Relaxed structures from a DFT study of diethyl disulfide adsorbed on amorphous Al2O3 with 7.2 OH per nm²

They can include metastable forms and reference structures, such as a clean host or a free molecule. Learned potentials proposed many of the starting structures, and made any amorphous part.

A slab (Al36C4H24O61S2), relaxed in r2SCAN+rVV10 with the first 52 atoms held:
127
Lattice="10.3634 0 0 -0.0736 10.699 0 0 0 32.5" pbc="T T F"
H 0.559 4.656 6
H 9.607 0.713 6.198
H 5.632 10.403 6.731
O 0.467 5.129 6.828
O 9.748 10.666 6.761
H 9.216 6.821 7.071
O 5.081 10.394 7.52
H 5.85 3.325 7.611
H 1.074 0.032 7.696
O 8.667 6.339 7.703
O 9.895 2.857 7.856
O 7.309 9.059 7.923
O 7.394 1.112 8.008
O 5.21 2.731 8.013
O 2.407 3.369 8.13
Al 9.449 4.684 8.081
Al 1.776 5.05 8.104
O 2.843 6.349 8.106
Al 8.641 10.293 8.097
O 1.708 0.529 8.281
Al 1.059 2.227 8.485
Al 5.694 1.061 8.626
O 7.882 4.029 8.639
O 9.609 8.793 8.656
Al 8.473 2.212 8.85
Al 5.698 9.097 8.78
Al 8.071 7.672 8.858
O 3.776 9.044 9.201
Al 3.864 3.176 9.336
O 0.419 4.942 9.326
O 9.387 0.712 9.424
Al 3.141 7.388 9.432
O 4.031 1.361 9.509
O 6.329 7.542 9.528
Al 2.936 10.63 9.5
O 5.972 10.427 9.972
Al 6.879 4.149 10.114
O 0.801 2.328 10.245
O 5.134 4.168 10.174
Al 10.305 8.272 10.16
O 1.593 7.613 10.329
O 9.011 7.104 10.36
O 7.605 2.534 10.503
O 2.728 4.054 10.619
Al 0.226 0.58 10.739
O 4.096 6.629 10.674
Al 0.954 4.024 10.782
O 1.936 10.629 10.955
O 7.274 5.504 11.122
Al 5.875 6.843 11.183
O 9.971 9.604 11.252
Al 4.009 4.947 11.604
Al 5.894 10.12 11.644
Al 8.886 5.942 11.719
O 10.044 4.547 11.949
Al 8.03 1.816 12.083
Al 1.99 7.263 12.079
O 9.749 1.315 12.218
O 6.377 8.449 12.206
O 4.392 10.529 12.504
O 6.884 0.568 12.578
O 2.478 5.646 12.563
O 5.231 5.975 12.614
O 4.532 3.549 12.74
O 0.263 7.414 12.65
Al 2.555 10.388 12.686
Al 10.095 9.118 12.896
O 2.741 8.526 13.062
O 7.686 3.123 13.193
O 2.313 1.417 13.329
O 8.594 5.926 13.54
O 0.885 10.214 13.533
Al 0.406 1.193 13.717
Al 6.037 3.329 13.748
Al 3.505 2.584 13.81
Al 9.612 4.353 13.807
Al 7.069 8.49 13.892
Al 5.355 0.233 14.041
O 8.818 8.621 13.962
O 0.281 2.909 14.326
Al 2.261 5.343 14.301
Al 5.144 6.137 14.314
Al 9.953 7.013 14.434
O 5.084 1.913 14.491
O 0.542 5.49 14.521
H 1.208 3.247 14.644
O 2.639 3.732 14.781
O 6.63 9.996 14.794
O 6.04 4.697 14.87
O 3.497 6.551 14.876
O 6.478 7.151 14.853
Al 2.857 8.32 14.932
O 3.899 9.972 14.914
O 9.436 0.899 14.967
O 0.994 8.027 15.156
Al 7.614 5.614 15.287
O 8.668 4.133 15.389
Al 8.034 10.675 15.676
Al 9.209 2.509 15.873
O 8.916 6.792 15.947
H 3.894 10.078 15.88
H 0.78 8.437 16.002
H 8.648 7.649 16.335
O 7.635 1.589 16.376
H 4.578 3.973 16.444
O 3.042 8.587 16.696
O 8.444 9.436 16.836
H 7.005 1.918 17.026
O 10.255 2.487 17.244
H 2.674 2.548 17.285
H 2.771 7.892 17.295
H 4.229 1.714 17.429
C 4.345 3.874 17.498
H 5.093 6.926 17.45
H 8.973 9.7 17.591
H 0.085 3.317 17.677
H 6.599 7.784 17.718
C 3.64 2.56 17.793
H 3.742 4.726 17.818
S 7.004 5.499 17.785
C 5.971 6.971 18.098
S 5.909 3.889 18.44
H 3.463 2.42 18.861
C 5.605 7.163 19.553
H 4.991 8.061 19.654
H 5.034 6.314 19.932
H 6.494 7.278 20.173

A slab (Al36C4H24O61S2), relaxed in r2SCAN+rVV10 with the first 52 atoms held:
127
Lattice="10.3634 0 0 -0.0736 10.699 0 0 0 32.5" pbc="T T F"
H 0.559 4.656 6
H 9.607 0.713 6.198
H 5.632 10.403 6.731
O 0.467 5.129 6.828
O 9.748 10.666 6.761
H 9.216 6.821 7.071
O 5.081 10.394 7.52
H 5.85 3.325 7.611
H 1.074 0.032 7.696
O 8.667 6.339 7.703
O 9.895 2.857 7.856
O 7.309 9.059 7.923
O 7.394 1.112 8.008
O 5.21 2.731 8.013
O 2.407 3.369 8.13
Al 9.449 4.684 8.081
Al 1.776 5.05 8.104
O 2.843 6.349 8.106
Al 8.641 10.293 8.097
O 1.708 0.529 8.281
Al 1.059 2.227 8.485
Al 5.694 1.061 8.626
O 7.882 4.029 8.639
O 9.609 8.793 8.656
Al 8.473 2.212 8.85
Al 5.698 9.097 8.78
Al 8.071 7.672 8.858
O 3.776 9.044 9.201
Al 3.864 3.176 9.336
O 0.419 4.942 9.326
O 9.387 0.712 9.424
Al 3.141 7.388 9.432
O 4.031 1.361 9.509
O 6.329 7.542 9.528
Al 2.936 10.63 9.5
O 5.972 10.427 9.972
Al 6.879 4.149 10.114
O 0.801 2.328 10.245
O 5.134 4.168 10.174
Al 10.305 8.272 10.16
O 1.593 7.613 10.329
O 9.011 7.104 10.36
O 7.605 2.534 10.503
O 2.728 4.054 10.619
Al 0.226 0.58 10.739
O 4.096 6.629 10.674
Al 0.954 4.024 10.782
O 1.936 10.629 10.955
O 7.274 5.504 11.122
Al 5.875 6.843 11.183
O 9.971 9.604 11.252
Al 4.009 4.947 11.604
Al 5.893 10.119 11.644
Al 8.886 5.943 11.717
O 10.046 4.549 11.948
Al 8.026 1.814 12.083
Al 1.989 7.263 12.078
O 9.749 1.317 12.218
O 6.375 8.448 12.206
O 4.393 10.533 12.501
O 6.888 0.561 12.579
O 2.48 5.648 12.567
O 5.232 5.976 12.617
O 4.529 3.553 12.745
O 0.264 7.415 12.651
Al 2.557 10.392 12.683
Al 10.095 9.119 12.896
O 2.741 8.528 13.054
O 7.671 3.122 13.185
O 2.315 1.42 13.329
O 8.597 5.926 13.538
O 0.886 10.215 13.53
Al 0.407 1.193 13.717
Al 3.504 2.587 13.817
Al 6.032 3.33 13.754
Al 9.631 4.354 13.802
Al 7.069 8.493 13.891
Al 5.354 0.233 14.041
O 8.817 8.615 13.959
O 0.293 2.908 14.323
Al 2.265 5.35 14.308
Al 5.144 6.138 14.319
Al 9.955 7.017 14.436
O 5.083 1.914 14.491
O 0.544 5.492 14.522
H 1.216 3.246 14.648
O 2.646 3.74 14.789
O 6.628 9.994 14.796
O 6.042 4.699 14.882
O 3.502 6.561 14.881
O 6.485 7.148 14.852
Al 2.85 8.327 14.918
O 3.9 9.973 14.908
O 9.436 0.9 14.964
O 0.993 8.023 15.147
Al 7.624 5.612 15.254
O 8.672 4.127 15.364
Al 8.031 10.677 15.677
Al 9.203 2.507 15.868
H 3.903 10.042 15.879
O 8.908 6.786 15.953
H 0.862 8.3 16.062
H 8.624 7.649 16.32
O 7.624 1.594 16.363
H 4.575 4.098 16.547
O 2.978 8.608 16.688
O 8.441 9.443 16.84
H 7.002 1.913 17.027
O 10.246 2.491 17.241
H 4.178 1.762 17.288
H 2.644 2.644 17.301
H 5.522 7.6 17.284
H 3.047 7.846 17.261
H 9.045 9.705 17.539
C 4.363 3.895 17.593
H 0.001 3.308 17.725
C 3.629 2.576 17.768
S 7.249 5.199 17.838
H 3.799 4.724 18.021
C 5.54 7.377 18.352
S 5.962 3.746 18.477
H 7.695 7.368 18.523
H 4.693 6.733 18.595
H 3.488 2.324 18.821
C 6.843 6.721 18.753
H 5.411 8.319 18.89
H 6.882 6.47 19.814

A slab (Al36C4H24O61S2), relaxed in r2SCAN+rVV10 with the first 52 atoms held:
127
Lattice="10.3634 0 0 -0.0736 10.699 0 0 0 32.5" pbc="T T F"
H 0.559 4.656 6
H 9.607 0.713 6.198
H 5.632 10.403 6.731
O 0.467 5.129 6.828
O 9.748 10.666 6.761
H 9.216 6.821 7.071
O 5.081 10.394 7.52
H 5.85 3.325 7.611
H 1.074 0.032 7.696
O 8.667 6.339 7.703
O 9.895 2.857 7.856
O 7.309 9.059 7.923
O 7.394 1.112 8.008
O 5.21 2.731 8.013
O 2.407 3.369 8.13
Al 9.449 4.684 8.081
Al 1.776 5.05 8.104
O 2.843 6.349 8.106
Al 8.641 10.293 8.097
O 1.708 0.529 8.281
Al 1.059 2.227 8.485
Al 5.694 1.061 8.626
O 7.882 4.029 8.639
O 9.609 8.793 8.656
Al 8.473 2.212 8.85
Al 5.698 9.097 8.78
Al 8.071 7.672 8.858
O 3.776 9.044 9.201
Al 3.864 3.176 9.336
O 0.419 4.942 9.326
O 9.387 0.712 9.424
Al 3.141 7.388 9.432
O 4.031 1.361 9.509
O 6.329 7.542 9.528
Al 2.936 10.63 9.5
O 5.972 10.427 9.972
Al 6.879 4.149 10.114
O 0.801 2.328 10.245
O 5.134 4.168 10.174
Al 10.305 8.272 10.16
O 1.593 7.613 10.329
O 9.011 7.104 10.36
O 7.605 2.534 10.503
O 2.728 4.054 10.619
Al 0.226 0.58 10.739
O 4.096 6.629 10.674
Al 0.954 4.024 10.782
O 1.936 10.629 10.955
O 7.274 5.504 11.122
Al 5.875 6.843 11.183
O 9.971 9.604 11.252
Al 4.009 4.947 11.604
Al 5.895 10.125 11.645
Al 8.885 5.939 11.716
O 10.044 4.546 11.95
Al 8.031 1.817 12.085
Al 1.993 7.265 12.077
O 9.753 1.317 12.219
O 6.375 8.45 12.197
O 4.393 10.532 12.507
O 6.894 0.565 12.576
O 2.476 5.646 12.562
O 5.233 5.973 12.615
O 0.271 7.424 12.66
Al 2.556 10.389 12.685
O 4.532 3.554 12.753
Al 10.093 9.126 12.895
O 2.749 8.525 13.056
O 7.684 3.122 13.2
O 2.313 1.419 13.329
O 8.598 5.93 13.535
O 0.89 10.212 13.53
Al 0.41 1.192 13.72
Al 3.502 2.586 13.819
Al 6.036 3.323 13.766
Al 9.615 4.354 13.809
Al 7.067 8.49 13.878
O 8.815 8.625 13.957
Al 5.341 0.226 14.051
O 0.276 2.907 14.34
Al 2.26 5.344 14.301
Al 5.148 6.125 14.317
Al 9.966 7.021 14.43
O 5.079 1.908 14.497
O 0.54 5.488 14.524
H 1.213 3.249 14.648
O 2.62 3.729 14.781
O 6.484 7.149 14.836
O 6.619 9.985 14.787
O 6.046 4.693 14.886
O 3.505 6.543 14.873
Al 2.862 8.311 14.919
O 3.885 9.973 14.918
O 9.446 0.886 14.964
O 1.013 8.019 15.162
Al 7.625 5.628 15.263
O 8.668 4.146 15.392
Al 8.032 10.666 15.652
Al 9.194 2.507 15.858
O 8.919 6.801 15.941
H 3.897 10.018 15.89
H 0.933 8.164 16.114
O 7.616 1.587 16.312
H 8.639 7.666 16.306
O 3.014 8.533 16.702
O 8.434 9.449 16.84
H 6.95 1.949 16.906
H 4.014 2.736 17.14
H 3.771 4.473 17.21
H 3.339 7.784 17.201
O 10.164 2.498 17.286
H 0.21 3.325 17.54
H 9.113 9.701 17.47
S 6.49 5.667 17.632
C 3.751 3.559 17.805
H 2.729 3.399 18.155
H 9.402 6.079 18.222
H 7.45 7.654 18.337
S 6.455 3.802 18.476
C 7.423 6.676 18.83
C 4.706 3.647 18.976
C 8.813 6.155 19.135
H 4.708 2.727 19.568
H 8.764 5.172 19.605
H 4.472 4.473 19.65
H 6.806 6.764 19.725
H 9.315 6.836 19.826

A slab (Al36C4H24O61S2), relaxed in r2SCAN+rVV10 with the first 52 atoms held:
127
Lattice="10.3634 0 0 -0.0736 10.699 0 0 0 32.5" pbc="T T F"
H 0.559 4.656 6
H 9.607 0.713 6.198
H 5.632 10.403 6.731
O 0.467 5.129 6.828
O 9.748 10.666 6.761
H 9.216 6.821 7.071
O 5.081 10.394 7.52
H 5.85 3.325 7.611
H 1.074 0.032 7.696
O 8.667 6.339 7.703
O 9.895 2.857 7.856
O 7.309 9.059 7.923
O 7.394 1.112 8.008
O 5.21 2.731 8.013
O 2.407 3.369 8.13
Al 9.449 4.684 8.081
Al 1.776 5.05 8.104
O 2.843 6.349 8.106
Al 8.641 10.293 8.097
O 1.708 0.529 8.281
Al 1.059 2.227 8.485
Al 5.694 1.061 8.626
O 7.882 4.029 8.639
O 9.609 8.793 8.656
Al 8.473 2.212 8.85
Al 5.698 9.097 8.78
Al 8.071 7.672 8.858
O 3.776 9.044 9.201
Al 3.864 3.176 9.336
O 0.419 4.942 9.326
O 9.387 0.712 9.424
Al 3.141 7.388 9.432
O 4.031 1.361 9.509
O 6.329 7.542 9.528
Al 2.936 10.63 9.5
O 5.972 10.427 9.972
Al 6.879 4.149 10.114
O 0.801 2.328 10.245
O 5.134 4.168 10.174
Al 10.305 8.272 10.16
O 1.593 7.613 10.329
O 9.011 7.104 10.36
O 7.605 2.534 10.503
O 2.728 4.054 10.619
Al 0.226 0.58 10.739
O 4.096 6.629 10.674
Al 0.954 4.024 10.782
O 1.936 10.629 10.955
O 7.274 5.504 11.122
Al 5.875 6.843 11.183
O 9.971 9.604 11.252
Al 4.009 4.947 11.604
Al 5.896 10.125 11.644
Al 8.885 5.938 11.716
O 10.046 4.546 11.952
Al 8.031 1.818 12.086
Al 1.993 7.263 12.077
O 9.753 1.32 12.218
O 6.373 8.449 12.195
O 4.393 10.535 12.501
O 6.894 0.564 12.577
O 2.477 5.645 12.567
O 5.234 5.972 12.613
O 0.271 7.424 12.661
Al 2.558 10.391 12.687
O 4.528 3.557 12.756
Al 10.093 9.127 12.895
O 2.747 8.526 13.052
O 7.682 3.124 13.199
O 2.312 1.424 13.33
O 8.6 5.928 13.537
O 0.89 10.213 13.532
Al 0.407 1.192 13.72
Al 3.502 2.588 13.825
Al 6.034 3.329 13.767
Al 9.615 4.352 13.812
Al 7.065 8.49 13.875
Al 5.34 0.229 14.046
O 8.813 8.627 13.953
O 0.278 2.906 14.347
Al 2.263 5.347 14.308
Al 5.149 6.128 14.316
Al 9.966 7.021 14.429
O 5.082 1.91 14.496
O 0.541 5.486 14.529
H 1.212 3.249 14.65
O 2.627 3.731 14.796
O 6.484 7.15 14.833
O 6.61 9.981 14.786
O 9.428 0.89 14.948
O 6.045 4.699 14.89
O 3.508 6.551 14.874
Al 2.855 8.314 14.914
O 3.872 9.983 14.901
O 1.012 8.016 15.165
Al 7.624 5.629 15.266
O 8.666 4.143 15.394
Al 8.029 10.657 15.645
Al 9.184 2.501 15.862
O 8.918 6.807 15.938
H 3.846 10.046 15.873
H 0.95 8.11 16.125
O 7.612 1.575 16.323
H 8.64 7.678 16.297
O 2.978 8.547 16.7
H 6.877 1.921 16.837
O 8.444 9.439 16.825
H 3.508 7.918 17.189
O 10.14 2.456 17.296
H 3.362 3.688 17.258
H 9.129 9.693 17.448
H 0.402 3.161 17.46
H 3.685 5.38 17.615
S 6.62 5.682 17.678
H 9.618 5.508 17.912
C 3.457 4.412 18.067
S 6.186 3.796 18.329
H 8.02 7.317 18.547
H 2.494 4.5 18.577
C 9.143 5.481 18.892
C 7.86 6.285 18.875
C 4.528 4.012 19.06
H 8.953 4.441 19.157
H 4.33 3.026 19.491
H 9.827 5.904 19.632
H 7.367 6.313 19.848
H 4.617 4.719 19.886

A slab (Al36C4H24O61S2), relaxed in r2SCAN+rVV10 with the first 52 atoms held:
127
Lattice="10.3634 0 0 -0.0736 10.699 0 0 0 32.5" pbc="T T F"
H 0.559 4.656 6
H 9.607 0.713 6.198
H 5.632 10.403 6.731
O 0.467 5.129 6.828
O 9.748 10.666 6.761
H 9.216 6.821 7.071
O 5.081 10.394 7.52
H 5.85 3.325 7.611
H 1.074 0.032 7.696
O 8.667 6.339 7.703
O 9.895 2.857 7.856
O 7.309 9.059 7.923
O 7.394 1.112 8.008
O 5.21 2.731 8.013
O 2.407 3.369 8.13
Al 9.449 4.684 8.081
Al 1.776 5.05 8.104
O 2.843 6.349 8.106
Al 8.641 10.293 8.097
O 1.708 0.529 8.281
Al 1.059 2.227 8.485
Al 5.694 1.061 8.626
O 7.882 4.029 8.639
O 9.609 8.793 8.656
Al 8.473 2.212 8.85
Al 5.698 9.097 8.78
Al 8.071 7.672 8.858
O 3.776 9.044 9.201
Al 3.864 3.176 9.336
O 0.419 4.942 9.326
O 9.387 0.712 9.424
Al 3.141 7.388 9.432
O 4.031 1.361 9.509
O 6.329 7.542 9.528
Al 2.936 10.63 9.5
O 5.972 10.427 9.972
Al 6.879 4.149 10.114
O 0.801 2.328 10.245
O 5.134 4.168 10.174
Al 10.305 8.272 10.16
O 1.593 7.613 10.329
O 9.011 7.104 10.36
O 7.605 2.534 10.503
O 2.728 4.054 10.619
Al 0.226 0.58 10.739
O 4.096 6.629 10.674
Al 0.954 4.024 10.782
O 1.936 10.629 10.955
O 7.274 5.504 11.122
Al 5.875 6.843 11.183
O 9.971 9.604 11.252
Al 4.009 4.947 11.604
Al 5.895 10.126 11.645
Al 8.885 5.941 11.719
O 10.044 4.547 11.95
Al 8.034 1.818 12.085
Al 1.992 7.262 12.078
O 9.754 1.315 12.222
O 6.375 8.451 12.197
O 4.394 10.534 12.508
O 6.892 0.569 12.575
O 2.477 5.644 12.565
O 5.233 5.97 12.61
O 4.53 3.548 12.747
O 0.27 7.419 12.659
Al 2.558 10.389 12.684
Al 10.095 9.121 12.895
O 2.749 8.524 13.054
O 7.689 3.124 13.199
O 2.315 1.419 13.337
O 8.598 5.927 13.54
O 0.893 10.209 13.527
Al 0.414 1.187 13.723
Al 3.505 2.588 13.823
Al 6.037 3.326 13.757
Al 9.609 4.353 13.809
Al 7.071 8.493 13.879
O 8.819 8.62 13.958
Al 5.346 0.227 14.052
O 0.277 2.908 14.332
Al 2.26 5.346 14.305
Al 5.147 6.134 14.31
Al 9.96 7.018 14.438
O 5.085 1.911 14.498
O 0.539 5.485 14.528
H 1.198 3.248 14.654
O 2.643 3.736 14.799
O 6.484 7.15 14.829
O 6.628 9.99 14.786
O 6.037 4.696 14.876
O 3.506 6.548 14.873
Al 2.859 8.313 14.919
O 3.896 9.968 14.918
O 9.458 0.884 14.974
O 1.009 8.017 15.161
Al 7.619 5.625 15.275
O 8.666 4.14 15.398
Al 8.039 10.663 15.661
Al 9.2 2.503 15.865
H 3.902 10.003 15.893
O 8.915 6.795 15.954
H 0.933 8.161 16.114
O 7.633 1.582 16.331
H 8.634 7.662 16.319
O 2.994 8.543 16.703
H 6.915 1.975 16.845
H 4.006 4.144 16.812
O 8.438 9.432 16.834
H 4.133 1.691 17.102
H 3.374 7.821 17.204
O 10.221 2.501 17.26
H 9.092 9.681 17.491
H 2.565 2.295 17.642
H 0.154 3.351 17.584
S 6.456 5.626 17.584
C 4.152 3.73 17.808
C 3.636 2.302 17.859
S 5.949 3.705 18.144
H 9.39 5.466 18.09
H 3.673 4.37 18.55
H 7.723 7.225 18.673
H 3.791 1.843 18.837
C 7.543 6.176 18.93
C 8.836 5.39 19.026
H 8.643 4.337 19.236
H 9.451 5.79 19.836
H 6.959 6.144 19.851
